Relaxed point defects in SnSiO3 (P2/c)

Each is one defect in a periodic cell, named by the atoms that it adds and removes. Nearby atoms may have rearranged, and its site needn't be the most stable one. Unless it was free, the lattice is the bulk crystal's, which may come from another functional.

Sn in place of one O atom (O71Si24Sn25, charge +1, atomic moments summing to 0.7 μB), loosely relaxed in r2SCAN:
120
Lattice="6.6845 0 -11.2013 11.4915 -6.9651 -0.0916 -11.4915 -6.9651 0.0916" pbc="T T T"
O 6.647 -6.93 -11.167
O 6.682 -0.051 -11.093
O 10.907 -10.015 -10.788
O 8.642 -8.626 -10.833
O 8.731 -1.699 -10.846
Si 3.427 -4.748 -10.678
O 10.997 -3.114 -10.709
Si 3.46 -11.711 -10.591
Sn 14.961 -8.255 -10.111
Si 7.636 -7.585 -10.071
O 12.851 -8.389 -9.959
Si -3.746 -7.63 -9.951
O 2.758 -6.052 -9.961
O 14.195 -6.026 -10.021
Sn 3.535 -8.27 -9.942
O 1.406 -8.374 -9.761
Si 11.843 -9.574 -9.511
O 3.893 -3.686 -9.539
O 3.955 -10.683 -9.434
Sn 12.166 -6.108 -9.352
Sn 7.046 -10.74 -9.276
Si 0.4 -9.578 -9.337
O -2.936 -6.443 -9.256
O 8.423 -6.4 -9.331
Sn 0.771 -6.131 -9.231
Sn 7.061 -3.789 -9.226
O 6.801 -8.533 -9.013
O 6.923 -1.597 -8.959
O 1.123 -3.887 -8.767
O 1.184 -10.826 -8.658
O 10.801 -8.901 -8.443
O -0.683 -8.905 -8.311
O 8.922 -10.81 -8.097
O 8.944 -3.856 -8.009
O 3.222 -1.63 -7.824
O 3.286 -8.55 -7.72
Sn 3.048 -3.824 -7.581
Sn 3.062 -10.749 -7.492
O 12.982 -6.552 -7.495
Sn 9.347 -6.1 -7.544
Si 9.715 -9.569 -7.416
O 1.626 -6.436 -7.426
Sn -2.06 -6.059 -7.44
O 6.17 -10.667 -7.324
Si -1.755 -9.559 -7.262
O 6.154 -3.725 -7.294
O 8.714 -8.366 -6.986
O -2.733 -8.35 -6.814
Sn 6.594 -8.261 -6.785
Si 13.877 -7.699 -6.826
Sn -4.835 -8.207 -6.683
Si 2.419 -7.609 -6.675
O -4.074 -6.014 -6.718
O 7.387 -6.032 -6.735
Si 6.647 -11.697 -6.164
Si 6.629 -4.73 -6.112
O -0.879 -3.141 -6.059
O -0.858 -10.036 -5.972
O 1.416 -8.66 -5.926
O 1.448 -1.811 -5.92
O 3.413 -0.061 -5.684
O 3.378 -6.93 -5.568
O 5.376 -12.26 -5.329
O 7.623 -10.848 -5.163
Sn 11.433 -5.763 -5.209
O 5.355 -5.231 -5.236
O 7.656 -3.888 -5.146
Si 0.107 -2.248 -5.097
Si 0.169 -9.174 -5.016
O 10.782 -7.864 -4.777
Si -7.156 -6.285 -4.486
Si 4.372 -6.29 -4.46
O -0.612 -7.886 -4.391
Sn 0.085 -5.677 -4.345
O 9.534 -5.578 -4.254
O -2.034 -5.581 -4.176
O 0.704 -10.168 -3.859
Si 8.554 -4.351 -3.851
O 0.515 -3.158 -3.827
O 3.368 -12.248 -3.682
Sn -2.639 -7.867 -3.668
Sn 8.845 -7.753 -3.746
O 5.156 -7.467 -3.722
Si -3.044 -4.382 -3.739
Sn 3.718 -3.151 -3.656
Sn 3.572 -10.044 -3.632
O -6.491 -7.414 -3.565
O 3.519 -5.348 -3.406
O -2.125 -10.067 -3.13
O -2.244 -3.14 -3.062
O -4.185 -5.05 -2.759
O 7.481 -4.998 -2.798
Sn 1.746 -13.419 -2.703
O 5.467 -10.111 -2.43
O 5.65 -3.067 -2.446
O -0.119 -5.374 -2.156
O 9.92 -7.428 -2.01
O 0.075 -12.249 -1.878
Sn -0.187 -10.064 -1.939
Sn -5.362 -7.903 -1.905
Sn 6.033 -7.916 -1.916
Sn -0.391 -3.151 -1.894
O -1.787 -7.47 -1.841
Si 6.397 -4.353 -1.762
O 2.658 -10.128 -1.714
Si -5.311 -4.477 -1.688
O 2.901 -3.119 -1.719
O 5.377 -5.53 -1.34
O 3.992 -7.868 -1.17
Sn 3.28 -5.682 -1.202
Si -0.995 -6.296 -1.109
Si 10.574 -6.285 -1.099
O -7.251 -7.863 -0.847
Sn -7.645 -5.658 -0.566
Si 3.197 -9.148 -0.546
Si 3.356 -2.193 -0.474
O -4.226 -10.847 -0.361
O -1.99 -5.216 -0.373
O -4.375 -3.996 -0.406
O -1.979 -12.257 -0.277

Sn in place of one O atom (O71Si24Sn25, charge +3, atomic moments summing to 0.7 μB), loosely relaxed in r2SCAN:
120
Lattice="6.6845 0 -11.2013 11.4915 -6.9651 -0.0916 -11.4915 -6.9651 0.0916" pbc="T T T"
O 6.686 -13.893 -11.172
O 8.634 -8.745 -10.899
O 8.653 -1.711 -10.916
O 10.983 -10.008 -10.801
O 10.963 -3.005 -10.797
Si 3.495 -11.706 -10.669
Si 3.423 -4.713 -10.663
Sn 14.972 -8.173 -10.073
Si 7.632 -7.696 -10.126
O 14.221 -5.983 -10.053
Sn 3.292 -8.077 -10.034
Si -3.812 -7.646 -10.03
O 2.587 -5.962 -9.982
O 12.865 -8.322 -9.933
O 1.168 -8.142 -9.766
Sn -2.298 -5.405 -9.569
O 4.165 -10.742 -9.507
Si 11.87 -9.524 -9.513
O 3.941 -3.708 -9.508
Sn 6.415 -10.704 -9.398
Si 0.291 -9.469 -9.384
Sn 12.178 -6.066 -9.352
O 8.387 -6.547 -9.312
Sn 7.043 -3.887 -9.262
Sn 0.655 -5.983 -9.164
O 6.668 -8.615 -9.128
O 6.906 -1.556 -8.989
O 1.227 -10.661 -8.798
O 1.153 -3.843 -8.773
O 10.79 -8.899 -8.46
O -0.837 -8.941 -8.326
O 9.041 -10.94 -8.116
O 8.854 -3.944 -8.059
O 3.153 -8.456 -7.819
O 3.229 -1.577 -7.779
Sn 2.983 -10.672 -7.531
Si 9.723 -9.632 -7.456
O 13.056 -6.444 -7.526
Sn 9.357 -6.217 -7.53
Sn 3.1 -3.756 -7.546
O 6.081 -10.819 -7.374
O 1.455 -6.391 -7.368
Si -1.838 -9.692 -7.272
O 6.117 -3.779 -7.336
O 8.653 -8.481 -7.052
Sn 6.578 -8.267 -6.789
Si 13.856 -7.621 -6.799
O 7.318 -6.115 -6.755
O -2.836 -8.515 -6.718
Sn -4.98 -8.302 -6.717
Si 2.301 -7.587 -6.699
O -4.054 -6.131 -6.557
Sn -1.927 -6.476 -6.466
Si 6.613 -11.766 -6.175
O -0.869 -10.198 -6.051
Si 6.57 -4.8 -6.146
O 1.333 -8.7 -5.983
O -0.892 -3.09 -6.045
O 1.406 -1.746 -5.931
O 3.284 -6.962 -5.581
O 3.351 -0.023 -5.596
O 5.321 -12.235 -5.31
O 5.281 -5.276 -5.282
O 7.585 -10.832 -5.235
O 7.584 -3.947 -5.175
Si 0.039 -9.185 -5.114
Si 0.109 -2.229 -5.083
O -0.897 -7.891 -4.757
O 10.857 -7.894 -4.539
Si 4.293 -6.316 -4.486
Sn 11.586 -5.723 -4.512
Si -7.144 -6.315 -4.43
O -1.936 -5.472 -4.425
O 9.482 -5.592 -4.279
Sn 0.309 -5.486 -4.158
Si 8.463 -4.403 -3.872
Si -2.992 -4.341 -3.869
O 0.518 -3.267 -3.877
O 0.529 -10.015 -3.821
Sn 8.802 -7.816 -3.793
Sn 3.77 -10.026 -3.726
O 5.08 -7.501 -3.749
Sn 3.758 -3.148 -3.672
Sn -2.766 -8.007 -3.57
O -6.364 -7.463 -3.638
O 3.49 -12.289 -3.509
O 3.47 -5.364 -3.42
O -2.218 -3.103 -3.161
O -2.238 -10.093 -3.132
O -4.031 -5.034 -2.806
O 7.402 -5.027 -2.801
O 5.609 -10.058 -2.543
O 5.585 -3.078 -2.429
O -0.081 -12.35 -2.183
O -0.212 -5.267 -2.106
O 9.804 -7.538 -1.987
Sn -0.322 -10.128 -1.921
Sn 6.024 -7.797 -1.928
O -1.633 -7.534 -1.944
Sn -0.446 -3.028 -1.897
O 2.858 -10.253 -1.75
Sn -5.484 -7.797 -1.814
Si -5.113 -4.348 -1.771
O 2.806 -3.206 -1.763
Si 6.349 -4.341 -1.749
Sn -8.251 -5.596 -1.341
O -6.152 -5.508 -1.296
O 5.338 -5.529 -1.312
O 3.978 -7.886 -1.205
Si 10.536 -6.323 -1.245
Sn 3.228 -5.674 -1.203
O -7.499 -7.827 -1.094
Si -0.986 -6.328 -1.11
Si 3.251 -9.191 -0.568
Si 3.264 -2.19 -0.593
O -4.228 -3.872 -0.473
O -1.981 -12.253 -0.405
O -4.225 -10.822 -0.376
O -2.045 -5.392 -0.288
O 0.034 -6.977 -0.049

Sn in place of one O atom (O71Si24Sn25, charge -1, atomic moments summing to 0.6 μB), loosely relaxed in r2SCAN:
120
Lattice="6.6845 0 -11.2013 11.4915 -6.9651 -0.0916 -11.4915 -6.9651 0.0916" pbc="T T T"
O 6.64 -6.894 -11.111
O 8.627 -8.615 -10.89
O 8.573 -2.009 -10.926
O 10.9 -10 -10.769
Si 3.411 -4.8 -10.685
O 10.951 -3.23 -10.722
Si 3.439 -11.762 -10.599
Si -3.807 -7.717 -10.192
Sn 14.965 -8.276 -10.073
Si 7.727 -7.505 -10.074
O 14.179 -6.089 -10.068
O 12.861 -8.417 -9.999
O 1.445 -8.516 -9.916
Sn 3.572 -8.363 -9.926
O 2.843 -6.131 -9.946
Sn -2.391 -5.654 -9.917
Si 11.832 -9.569 -9.507
O 3.845 -3.721 -9.548
O 3.839 -10.723 -9.416
Si 0.398 -9.645 -9.406
O 8.575 -6.329 -9.404
Sn 0.764 -6.248 -9.396
Sn 12.138 -6.163 -9.388
Sn 6.972 -10.597 -9.207
Sn 6.985 -3.731 -9.228
O 6.879 -1.52 -9.052
O 6.938 -8.376 -8.917
O 1.132 -10.886 -8.669
O 1.072 -3.88 -8.729
O -0.63 -8.874 -8.391
O 10.828 -8.829 -8.438
O 8.864 -3.672 -8.074
O 8.821 -10.533 -7.818
O 3.126 -1.677 -7.79
O 3.183 -8.629 -7.739
O 12.998 -6.522 -7.554
Sn 9.44 -5.889 -7.564
Sn 2.955 -3.856 -7.596
Sn 2.976 -10.828 -7.466
O 1.491 -6.549 -7.475
O 6.076 -10.629 -7.281
Si -1.752 -9.432 -7.337
Si 9.759 -9.335 -7.313
O 6.07 -3.6 -7.302
Sn -1.878 -5.753 -7.161
O -2.656 -8.172 -6.894
O 8.861 -8.058 -6.883
O 7.362 -5.878 -6.864
Sn -4.757 -8.029 -6.773
Si 13.864 -7.638 -6.814
O -3.983 -5.892 -6.8
Sn 6.726 -8.03 -6.742
Si 2.349 -7.656 -6.704
Si 6.684 -11.638 -6.179
Si 6.571 -4.63 -6.165
O -0.906 -9.984 -6.043
O -0.848 -2.896 -5.954
O 3.488 -13.883 -5.809
O 1.394 -8.679 -5.847
O 3.378 -6.947 -5.674
O 1.47 -1.636 -5.75
O 5.523 -12.348 -5.328
O 5.32 -5.226 -5.314
O 7.588 -3.831 -5.161
O 7.657 -10.824 -5.141
Si 0.089 -9.184 -5.016
Si 0.177 -2.162 -4.92
Si -7.131 -6.258 -4.526
Si 4.358 -6.315 -4.546
Sn 0.023 -5.738 -4.5
O -0.682 -7.893 -4.393
Sn 11.605 -5.722 -4.425
O 9.472 -5.562 -4.401
O 10.891 -7.874 -4.314
O -2.07 -5.612 -4.041
Si 8.488 -4.377 -3.901
O 3.49 -12.126 -3.779
O 0.536 -10.202 -3.838
Sn 8.773 -7.865 -3.795
O 5.183 -7.465 -3.813
O 0.606 -3.252 -3.813
Si -3.061 -4.379 -3.7
Sn 3.731 -3.195 -3.68
Sn 3.559 -10.024 -3.625
Sn -2.712 -7.84 -3.61
O -6.585 -7.451 -3.596
O 3.494 -5.405 -3.485
O -2.217 -10.109 -3.104
O -2.253 -3.137 -3.042
O 7.417 -5.064 -2.871
O -4.211 -5.032 -2.742
O 5.582 -3.15 -2.469
O 5.45 -10.098 -2.445
O -0.26 -12.348 -2.155
O -0.103 -5.409 -2.142
Sn 5.988 -7.907 -1.951
Sn -0.366 -10.147 -1.893
O 9.417 -7.37 -1.937
Sn -0.344 -3.255 -1.912
Sn -5.548 -7.787 -1.827
O -1.748 -7.535 -1.803
Si 6.346 -4.422 -1.81
O 2.655 -10.287 -1.69
Si -5.339 -4.443 -1.709
O 2.861 -3.39 -1.74
Sn -8.559 -6.041 -1.59
O -6.389 -5.634 -1.387
O 5.325 -5.605 -1.379
O 3.94 -7.984 -1.297
Sn 3.198 -5.76 -1.307
Si 10.4 -6.356 -1.21
Si -0.984 -6.314 -1.099
O -7.477 -8.036 -0.948
Si 3.177 -9.235 -0.568
Si 3.26 -2.402 -0.518
O -4.23 -10.949 -0.424
O -2.021 -5.222 -0.427
O -4.448 -4.084 -0.373
O -1.895 -12.259 -0.157
O -0.097 -0.297 -0.211

Sn in place of one Si atom (O72Si23Sn25, charge -2), loosely relaxed in r2SCAN:
120
Lattice="6.6845 0 -11.2013 11.4915 -6.9651 -0.0916 -11.4915 -6.9651 0.0916" pbc="T T T"
O -4.779 -6.939 -11.055
O 8.691 -8.613 -10.945
O 8.627 -1.776 -10.894
O 10.955 -10.01 -10.816
Si 3.476 -11.687 -10.689
Si 3.466 -4.714 -10.701
O 10.945 -3.101 -10.74
Sn 14.953 -8.19 -10.132
Si 7.724 -7.56 -10.14
O 14.208 -6 -10.119
O 12.853 -8.342 -9.988
Sn 3.467 -8.176 -10.029
Si -3.761 -7.624 -9.994
O 2.726 -6.005 -10.036
O 1.372 -8.356 -9.876
O 3.955 -10.656 -9.536
Si 11.855 -9.531 -9.532
O 3.927 -3.675 -9.544
Si 0.377 -9.541 -9.399
O 8.536 -6.411 -9.387
Sn 12.153 -6.026 -9.411
Sn 7.009 -10.705 -9.263
O -2.851 -6.502 -9.328
Sn 0.668 -6.043 -9.278
Sn 7.075 -3.767 -9.225
O 6.869 -8.498 -9.103
O 6.88 -1.559 -8.999
O 1.168 -3.809 -8.773
O 1.189 -10.784 -8.743
O 10.786 -8.882 -8.48
O -0.674 -8.87 -8.342
O 8.914 -10.77 -8.135
O 8.941 -3.793 -8.067
O 3.236 -8.523 -7.803
O 3.241 -1.549 -7.831
Sn 3.102 -10.713 -7.59
O 13.02 -6.463 -7.607
Sn 3.069 -3.758 -7.593
O 6.055 -10.409 -7.451
O 1.622 -6.408 -7.484
Sn 9.404 -6.1 -7.524
Si 9.704 -9.542 -7.434
Sn -2.168 -6.004 -7.435
Si -1.752 -9.525 -7.289
O 6.114 -3.748 -7.336
O 8.717 -8.338 -7
Sn 6.573 -8.321 -6.863
Si 13.84 -7.611 -6.871
O -4.212 -6.066 -6.917
O -2.738 -8.337 -6.821
O 7.418 -5.995 -6.817
Sn -4.849 -8.108 -6.704
Si 2.403 -7.579 -6.73
Si 6.647 -4.732 -6.166
O -0.874 -3.076 -6.074
O -0.837 -10.02 -6.021
O 1.409 -1.758 -6.019
Sn 6.126 -11.721 -5.857
O 1.416 -8.621 -5.945
O 3.314 -13.877 -5.672
O 3.416 -6.932 -5.647
O 5.387 -5.24 -5.262
O 7.775 -10.658 -5.191
O 7.689 -3.907 -5.199
Si 0.165 -9.163 -5.05
Si 0.156 -2.25 -5.101
O 10.881 -7.924 -4.566
Si 4.392 -6.303 -4.513
O -0.629 -7.88 -4.431
Sn 11.842 -5.913 -4.354
Sn 0.131 -5.686 -4.411
O 9.557 -5.634 -4.276
O -1.965 -5.542 -4.234
Si -8.046 -6.821 -3.95
O 0.708 -10.108 -3.861
Si 8.579 -4.4 -3.911
O 0.614 -3.283 -3.941
Sn 8.857 -7.788 -3.782
O 5.179 -7.481 -3.776
Si -2.929 -4.288 -3.825
Sn 3.71 -10.14 -3.716
Sn -2.646 -7.822 -3.693
Sn 3.707 -3.109 -3.687
O -6.686 -7.613 -3.556
O 3.542 -12.24 -3.467
O 3.519 -5.399 -3.45
O 2.107 -0.361 -3.285
O -2.124 -10.098 -3.172
O -2.101 -3.121 -3.05
O 7.467 -5.007 -2.866
O -4.06 -4.979 -2.828
O 5.56 -10.065 -2.483
O 5.578 -3.112 -2.491
O -0.081 -5.358 -2.2
O -0.041 -12.318 -2.122
Sn -0.244 -10.116 -1.983
Sn 6.078 -7.854 -1.964
O 9.831 -7.477 -1.969
Sn -0.233 -3.121 -1.975
Sn -5.521 -7.778 -1.852
O -1.754 -7.447 -1.869
O 2.784 -10.147 -1.781
Si -5.152 -4.379 -1.766
Si 6.378 -4.355 -1.84
O 2.861 -3.219 -1.739
O 5.394 -5.559 -1.388
Sn 3.283 -5.696 -1.275
O -6.15 -5.577 -1.329
O 4.062 -7.871 -1.216
Si 10.577 -6.301 -1.188
Sn -8.355 -5.732 -1.177
Si -0.949 -6.272 -1.144
O -7.429 -7.86 -0.887
Si 3.274 -9.157 -0.603
O -4.225 -10.839 -0.454
O -4.259 -3.906 -0.47
Si 3.268 -2.23 -0.522
O -1.946 -12.223 -0.358
O -1.942 -5.216 -0.37
O 0.036 -6.899 -0.026
